Relaxed crystal structures

YRu2Sb (Fm-3m), relaxed in r2SCAN:
{"group": "Fm-3m", "cell": {"a": 6.544}, "sites": [["Y", "4a", 0, 0, 0], ["Sb", "4b", 0.5, 0.5, 0.5], ["Ru", "8c", 0.25, 0.25, 0.25]]}

YRuBe2B2 (Pbam), relaxed in r2SCAN:
{"group": "Pbam", "cell": {"a": 6.467, "b": 12.654, "c": 3.276}, "sites": [["Y", "4g", 0.132, 0.1529, 0], ["Ru", "4g", 0.1462, 0.4139, 0], ["Be", "4h", 0.2985, 0.3104, 0.5], ["B", "4h", 0.3802, 0.4716, 0.5], ["Be", "4h", 0.3833, 0.0503, 0.5], ["B", "4h", 0.4899, 0.1904, 0.5]]}

YTaRu4Sn2 (P4/mmm), relaxed in r2SCAN:
{"group": "P4/mmm", "cell": {"a": 4.542, "c": 6.502}, "sites": [["Y", "1a", 0, 0, 0], ["Sn", "1c", 0.5, 0.5, 0], ["Ta", "1d", 0.5, 0.5, 0.5], ["Sn", "1b", 0, 0, 0.5], ["Ru", "4i", 0, 0.5, 0.2673]]}

YTaRu4Ge2 (P4/mmm), relaxed in r2SCAN:
{"group": "P4/mmm", "cell": {"a": 4.406, "c": 6.323}, "sites": [["Y", "1a", 0, 0, 0], ["Ge", "1c", 0.5, 0.5, 0], ["Ta", "1d", 0.5, 0.5, 0.5], ["Ge", "1b", 0, 0, 0.5], ["Ru", "4i", 0, 0.5, 0.2668]]}

YTaRu4SnGe (P4/mmm), relaxed in r2SCAN:
{"group": "P4/mmm", "cell": {"a": 4.465, "c": 6.444}, "sites": [["Y", "1a", 0, 0, 0], ["Sn", "1c", 0.5, 0.5, 0], ["Ta", "1d", 0.5, 0.5, 0.5], ["Ge", "1b", 0, 0, 0.5], ["Ru", "4i", 0, 0.5, 0.2733]]}

YNbRu4Sn2 (P4/mmm), relaxed in r2SCAN:
{"group": "P4/mmm", "cell": {"a": 4.549, "c": 6.499}, "sites": [["Y", "1a", 0, 0, 0], ["Sn", "1c", 0.5, 0.5, 0], ["Nb", "1d", 0.5, 0.5, 0.5], ["Sn", "1b", 0, 0, 0.5], ["Ru", "4i", 0, 0.5, 0.2666]]}

YTaRu4Sn2 (I41/amd), relaxed in r2SCAN:
{"group": "I4_1/amd", "origin": 1, "cell": {"a": 6.46, "c": 12.848}, "sites": [["Y", "4a", 0, 0, 0], ["Ta", "4b", 0, 0, 0.5], ["Sn", "8e", 0, 0, 0.2461], ["Ru", "16f", 0.2688, 0.25, 0.125]]}

YTaRu4Sn2 (R-3m), relaxed in r2SCAN:
{"group": "R-3m", "cell": {"a": 4.552, "c": 22.403}, "sites": [["Y", "3a", 0, 0, 0], ["Ta", "3b", 0, 0, 0.5], ["Sn", "6c", 0, 0, 0.2503], ["Ru", "6c", 0, 0, 0.1296], ["Ru", "6c", 0, 0, 0.3808]]}

YTaFe2Ru2Sn2 (P-4m2), relaxed in r2SCAN:
{"group": "P-4m2", "cell": {"a": 4.546, "c": 6.482}, "sites": [["Y", "1a", 0, 0, 0], ["Sn", "1b", 0.5, 0.5, 0], ["Ta", "1c", 0.5, 0.5, 0.5], ["Sn", "1d", 0, 0, 0.5], ["Ru", "2g", 0, 0.5, 0.2722], ["Fe", "2g", 0, 0.5, 0.7312]]}

YTaRu2Os2Sn2 (P-4m2), relaxed in r2SCAN:
{"group": "P-4m2", "cell": {"a": 4.556, "c": 6.528}, "sites": [["Y", "1a", 0, 0, 0], ["Sn", "1b", 0.5, 0.5, 0], ["Ta", "1c", 0.5, 0.5, 0.5], ["Sn", "1d", 0, 0, 0.5], ["Ru", "2g", 0, 0.5, 0.2652], ["Os", "2g", 0, 0.5, 0.7302]]}

YRuIrSn (F-43m), relaxed in PBEsol:
{"group": "F-43m", "cell": {"a": 6.542}, "sites": [["Y", "4a", 0, 0, 0], ["Sn", "4b", 0.5, 0.5, 0.5], ["Ru", "4c", 0.25, 0.25, 0.25], ["Ir", "4d", 0.75, 0.75, 0.75]]}

YTaRu3OsSn2 (R3m), relaxed in r2SCAN:
{"group": "R3m", "cell": {"a": 4.554, "c": 22.477}, "sites": [["Y", "3a", 0, 0, 0], ["Ta", "3a", 0, 0, 0.5004], ["Sn", "3a", 0, 0, 0.2511], ["Sn", "3a", 0, 0, 0.7496], ["Os", "3a", 0, 0, 0.1302], ["Ru", "3a", 0, 0, 0.8709], ["Ru", "3a", 0, 0, 0.3811], ["Ru", "3a", 0, 0, 0.6195]]}

YTaRu3OsSn2 (Pmm2), relaxed in r2SCAN:
{"group": "Pmm2", "cell": {"a": 4.536, "b": 4.562, "c": 6.515}, "sites": [["Y", "1a", 0, 0, 0], ["Sn", "1d", 0.5, 0.5, 0.0001], ["Ta", "1d", 0.5, 0.5, 0.5006], ["Sn", "1a", 0, 0, 0.503], ["Os", "1b", 0, 0.5, 0.2701], ["Ru", "1b", 0, 0.5, 0.7355], ["Ru", "1c", 0.5, 0, 0.2681], ["Ru", "1c", 0.5, 0, 0.7333]]}
